Relaxed surfaces of LaMnInO5 (Pbam)

Miller indices refer to the conventional cell with roughly a = 7.9 Å, b = 8.9 Å, c = 5.9 Å. A slab's termination, or an adsorbate's site, needn't be the most stable one. Unless it was free, the lattice is the bulk crystal's, which may come from another functional.

A (201) slab (16 In, 16 La, 16 Mn and 80 O atoms, net moment 48 μB), relaxed in r2SCAN+U:
128
Lattice="8.9561 0 0 0 14.1855 0 0 0 28.4413" pbc="T T F"
O 2.857 4.196 7.82
O 1.621 11.289 7.82
O 5.024 5.776 8.517
O 8.41 12.869 8.517
O 0.173 3.984 8.618
O 4.305 11.077 8.618
La 1.612 2.135 8.68
La 2.866 9.228 8.68
Mn 4.43 3.993 8.788
In 1.57 5.49 8.775
Mn 0.048 11.086 8.788
In 2.908 12.583 8.775
O 3.94 2.204 8.963
O 0.538 9.297 8.963
O 6.142 3.428 9.268
O 7.292 10.52 9.268
O 2.77 6.982 9.499
O 1.708 14.075 9.499
In 7.63 4.702 9.919
In 5.804 11.795 9.919
O 8.424 1.253 9.956
O 0.052 6.391 9.991
O 5.01 8.346 9.956
O 4.426 13.483 9.991
La 5.915 1.222 10.084
Mn 4.543 6.493 10.114
La 7.519 8.314 10.084
Mn 8.891 13.586 10.114
O 3.742 4.704 10.328
O 0.736 11.797 10.328
O 6.256 6.071 10.818
O 7.178 13.164 10.818
O 1.699 2.228 11.043
O 2.779 9.321 11.043
Mn 8.912 1.864 11.745
O 8.352 3.711 11.667
Mn 4.522 8.957 11.745
O 5.082 10.804 11.667
O 0.457 0.03 11.942
O 4.437 1.847 11.907
In 3.097 3.498 11.928
La 1.565 7.057 11.89
O 4.021 7.122 11.942
O 0.041 8.939 11.907
In 1.381 10.591 11.928
La 2.913 14.149 11.89
O 7.175 1.372 12.35
O 6.259 8.465 12.35
O 1.727 4.798 12.805
O 2.751 11.891 12.805
La 6.002 6.144 13.25
O 8.479 6.187 13.253
La 7.432 13.237 13.25
O 4.955 13.28 13.253
In 5.809 2.585 13.371
O 4.462 4.242 13.38
Mn 8.941 4.32 13.391
In 7.625 9.678 13.371
O 0.016 11.335 13.38
Mn 4.493 11.413 13.391
O 0.574 2.488 13.453
O 3.904 9.581 13.453
O 7.214 3.944 14.101
O 6.22 11.036 14.101
O 2.736 0.056 14.341
O 1.742 7.148 14.341
O 5.052 1.511 14.989
O 8.382 8.604 14.989
In 1.331 1.414 15.07
Mn 0.015 6.772 15.05
O 4.494 6.85 15.062
In 3.147 8.507 15.07
Mn 4.463 13.865 15.05
O 8.941 13.943 15.062
O 0.477 4.905 15.188
La 2.954 4.948 15.191
La 1.524 12.041 15.191
O 4.001 11.998 15.188
O 7.229 6.294 15.636
O 6.205 13.387 15.636
O 2.697 2.627 16.091
O 1.781 9.72 16.091
In 7.575 0.501 16.513
O 8.915 2.153 16.535
O 4.936 3.97 16.499
In 5.859 7.594 16.513
O 4.519 9.246 16.535
O 8.499 11.063 16.499
La 7.391 4.035 16.552
La 6.043 11.128 16.552
Mn 4.434 2.135 16.697
Mn 0.044 9.228 16.697
O 3.874 0.288 16.774
O 0.604 7.381 16.774
O 6.177 1.772 17.398
O 7.257 8.864 17.398
O 2.7 5.021 17.623
O 1.778 12.114 17.623
O 5.214 6.388 18.114
O 8.22 13.481 18.114
Mn 4.413 4.599 18.327
Mn 0.065 11.692 18.327
La 1.437 2.778 18.357
La 3.041 9.871 18.357
O 3.946 2.746 18.485
O 8.904 4.701 18.451
In 1.326 6.39 18.523
O 0.532 9.839 18.485
O 4.53 11.794 18.451
In 3.152 13.483 18.523
O 6.186 4.11 18.942
O 7.248 11.203 18.942
O 1.664 0.572 19.173
O 2.814 7.665 19.173
O 8.418 1.796 19.479
O 5.016 8.888 19.479
Mn 8.908 0.006 19.653
In 7.386 5.602 19.667
Mn 4.526 7.099 19.653
In 6.048 12.695 19.667
O 4.651 0.015 19.824
La 6.09 1.864 19.761
O 8.783 7.108 19.824
La 7.344 8.957 19.761
O 3.932 5.316 19.924
O 0.546 12.409 19.924
O 6.099 6.896 20.621
O 7.335 13.989 20.621

A (100) slab (8 In, 8 La, 8 Mn and 40 O atoms, net moment 24 μB), relaxed in r2SCAN+U:
64
Lattice="5.9151 0 0 0 8.9561 0 0 0 29.6954" pbc="T T F"
O 0 0.504 7.899
O 2.958 0.529 7.954
La 0 2.75 8.099
In 2.958 5.956 8.245
O 1.397 7.199 8.424
O 4.518 7.199 8.424
O 1.57 4.421 8.723
O 4.345 4.421 8.723
Mn 1.505 8.949 9.009
Mn 4.41 8.949 9.009
O 1.379 1.804 9.781
O 4.536 1.804 9.781
In 2.958 3.144 9.811
La 0 6.06 10.058
O 0 8.498 10.235
O 2.958 8.5 10.177
O 0 3.99 11.679
O 2.958 3.953 11.724
La 0 1.482 11.825
In 2.958 7.609 12.042
O 1.4 6.216 12.092
O 4.515 6.216 12.092
Mn 1.474 4.483 12.842
Mn 4.441 4.483 12.842
O 1.552 8.928 12.976
O 4.363 8.928 12.976
O 1.418 2.739 13.622
O 4.497 2.739 13.622
In 2.958 1.332 13.819
O 2.958 5.069 13.925
O 0 4.944 14.005
La 0 7.414 14.033
O 0 0.466 15.691
La 0 2.936 15.662
O 2.958 0.59 15.77
In 2.958 5.81 15.876
O 1.418 7.217 16.073
O 4.497 7.217 16.073
O 1.552 4.45 16.719
O 4.363 4.45 16.719
Mn 1.474 0.004 16.853
Mn 4.441 0.004 16.853
O 1.4 1.738 17.603
O 4.515 1.738 17.603
In 2.958 3.131 17.654
La 0 5.96 17.87
O 2.958 8.431 17.971
O 0 8.468 18.016
O 0 4.02 19.461
O 2.958 4.022 19.518
La 0 1.582 19.637
O 1.379 6.282 19.915
O 4.536 6.282 19.915
In 2.958 7.622 19.884
Mn 1.505 4.471 20.686
Mn 4.41 4.471 20.686
O 1.57 8.899 20.972
O 4.345 8.899 20.972
O 1.397 2.721 21.271
O 4.518 2.721 21.271
In 2.958 1.478 21.45
La 0 7.228 21.597
O 2.958 5.007 21.741
O 0 4.982 21.797

A (121) slab (16 In, 16 La, 16 Mn and 80 O atoms, net moment 48 μB), relaxed in r2SCAN+U:
128
Lattice="9.8115 0 0 -2.6795 13.0114 0 0 0 28.8929" pbc="T T F"
O 1.822 1.914 7.981
O 1.861 6.1 8.178
O 7.259 0.68 8.744
O 4.708 3.218 8.83
O -0.966 6.337 8.796
O 5.585 7.032 8.811
O -0.15 8.831 8.777
O 6.891 10.864 8.896
Mn 1.945 0.621 9.04
Mn 0.733 7.144 9.005
La 4.695 11.357 9.018
In 5.513 5.025 9.143
In 8.665 2.044 9.34
La 2.214 4.062 9.358
La 7.421 8.431 9.405
O -0.187 3.798 9.461
O -0.548 11.788 9.586
O 0.279 0.491 9.685
O 2.065 8.351 9.775
In 0.957 10.297 9.799
La 5.418 1.408 10.143
In 3.961 7.587 10.14
O 2.545 11.694 10.129
O 2.977 1.3 10.312
O 7.133 4.535 10.345
Mn -0.95 5.342 10.365
O 3.909 5.476 10.44
O 5.116 9.343 10.371
Mn -2.256 11.696 10.42
O 0.825 5.992 10.492
O 5.72 11.792 11.1
O 7.694 2.075 11.181
O 8.303 6.996 11.213
O 7.563 10.043 11.34
O 2.124 3.516 11.929
O 0.854 10.149 11.908
O 5.288 2.948 12.021
Mn 5.735 10.085 12.035
O -1.639 12.595 12.03
Mn 7.105 3.645 12.058
O 8.811 4.477 12.143
In 2.035 1.425 12.228
O 3.403 7.468 12.183
La 0.969 7.706 12.252
In 2.427 11.51 12.389
O 5.936 0.404 12.526
La 3.942 4.995 12.767
O 3.973 10.131 12.782
La 8.452 0.466 12.893
O 5.763 8.407 12.878
O 6.412 5.133 12.994
In 7.327 7.02 13.071
In 0.613 4.037 13.364
La -0.916 10.755 13.483
O 3.556 1.184 13.633
O 0.464 1.916 13.59
Mn 5.331 1.898 13.643
O 1.661 5.831 13.621
Mn 4.007 8.395 13.646
O 6.405 11.005 13.558
O 7.143 2.568 13.669
O -0.912 8.323 13.694
O 2.191 8.37 14.308
O 1.438 11.632 14.273
O 4.808 3.439 14.62
O 4.054 6.701 14.585
Mn 3.594 0.161 15.25
Mn 2.239 6.676 15.247
O 7.158 6.747 15.199
O -0.898 12.502 15.224
O 8.461 0.143 15.303
O 5.369 0.875 15.26
O -0.159 4.066 15.335
O 4.585 9.24 15.272
La 7.162 4.316 15.41
In 5.633 11.033 15.529
In -1.081 8.051 15.822
O -0.166 9.938 15.899
La 0.473 1.593 16
O 0.483 6.664 16.015
O 2.272 4.94 16.111
La 2.304 10.076 16.126
O 2.989 1.655 16.367
In 3.819 3.56 16.504
La 5.277 7.364 16.641
In 6.89 0.634 16.665
O 2.842 7.602 16.71
O 7.246 10.594 16.749
Mn -0.859 11.426 16.835
O 7.884 2.476 16.863
Mn 0.511 4.986 16.858
O 0.957 12.123 16.872
O 5.392 4.922 16.985
O 4.121 11.555 16.964
O 8.494 5.028 17.553
O 7.754 8.075 17.68
O -1.449 12.996 17.712
O 0.526 3.279 17.793
O 5.42 9.079 18.4
Mn 8.501 3.374 18.473
O 1.13 5.727 18.522
O 2.337 9.595 18.453
Mn 7.196 9.729 18.528
O -0.888 10.535 18.548
O 5.948 0.76 18.581
La 3.507 0.651 18.75
O 3.701 3.377 18.764
In 2.284 7.483 18.753
In 5.289 4.773 19.094
O 4.181 6.72 19.118
O 8.646 1.568 19.208
O 6.793 3.282 19.307
O 6.433 11.273 19.432
La -1.175 6.64 19.487
La 4.031 11.009 19.535
In 0.259 0.015 19.552
In 0.732 10.045 19.749
Mn 6.98 1.438 19.853
La 1.55 3.714 19.875
Mn 5.513 7.927 19.887
O -0.645 4.207 19.997
O 1.666 1.379 20.149
O 6.395 6.24 20.116
O 0.661 8.038 20.082
O 7.212 8.733 20.097
O 1.537 11.852 20.062
O 4.385 8.971 20.715
O 7.103 0.145 20.911

A (111) slab (12 In, 12 La, 12 Mn and 60 O atoms, net moment 36 μB), relaxed in r2SCAN+U:
96
Lattice="9.8115 0 0 3.566 10.1234 0 0 0 27.9282" pbc="T T F"
O 1.633 0.288 8.026
La 5.371 3.327 7.978
O 3.312 3.612 8.034
O 6.149 7.811 8.116
O 7.63 4.818 8.355
O 4.949 1.046 8.647
O 11.859 6.393 8.702
In 7.151 9.607 8.661
Mn 6.96 6.354 8.935
Mn 0.513 1.102 9.046
O 5.185 5.567 9.013
La 3.868 7.753 8.983
O 8.304 7.667 9.303
O 8.508 1.402 9.407
In 2.096 4.436 9.433
O 11.605 8.887 9.632
In 10.294 7.257 9.838
O 1.026 2.571 9.886
O 5.92 3.353 10.332
O 4.022 9.945 10.329
La 8.468 3.616 10.489
O 10.269 5.211 10.652
O 7.058 5.747 10.72
O 7.007 10.117 10.742
Mn 8.417 0.098 10.836
In 5.043 1.451 10.765
Mn 5.258 5.124 10.854
O 3.5 4.47 11.051
O 4.77 6.988 11.113
O 6.644 0.331 11.517
O 9.701 7.733 11.828
La 7.234 7.974 11.84
O 9.123 1.515 11.984
La 1.779 1.198 12.096
O 12.026 8.961 12.278
O 4.088 2.246 12.497
O 5.302 4.787 12.729
In 3.751 7.676 12.825
Mn 3.544 4.052 12.899
O 8.411 4.062 12.925
Mn 10.257 9.137 12.927
O 5.345 9.08 13.004
O 1.734 3.435 13.142
La 10.267 5.649 13.14
O 2.931 5.811 13.37
O 8.429 9.322 13.547
In 8.302 2.118 13.798
O 7.958 6.686 13.753
In 6.869 4.929 14.13
O 7.212 0.361 14.175
O 10.307 7.848 14.381
O 2.428 1.236 14.558
La 4.903 1.397 14.788
O 3.625 3.612 14.786
O 3.58 8.09 14.924
Mn 1.814 2.995 15.029
O 6.76 2.985 15.003
Mn 8.48 8.033 15.001
In 5.174 9.494 15.103
O 9.869 2.26 15.199
O 11.082 4.801 15.431
O 6.71 8.209 15.65
La 3.58 5.849 15.832
O 6.047 5.531 15.945
La 11.502 9.196 16.088
O 9.036 9.437 16.1
O 8.526 6.716 16.412
O 0.589 0.059 16.815
O 1.859 2.576 16.877
Mn 9.912 1.923 17.074
Mn 6.753 6.949 17.092
O 8.113 1.299 17.208
In 10.127 5.596 17.163
O 11.729 7.053 17.186
O 4.902 1.836 17.276
La 6.702 3.431 17.439
O 9.251 3.694 17.596
O 4.903 7.226 17.6
O 4.333 4.476 18.042
In 8.443 9.913 18.09
O 7.132 8.283 18.296
In 3.263 2.61 18.495
O 6.662 5.645 18.521
O 10.432 9.503 18.625
O 9.985 1.48 18.915
Mn 4.846 5.945 18.882
La 5.057 9.417 18.946
Mn 8.21 0.693 18.993
O 3.312 0.654 19.226
O 10.222 6.001 19.281
In 11.585 7.563 19.267
O 7.541 2.229 19.573
O 12.587 9.359 19.812
O 2.046 3.435 19.894
O 3.726 6.758 19.902
La 9.799 3.719 19.95
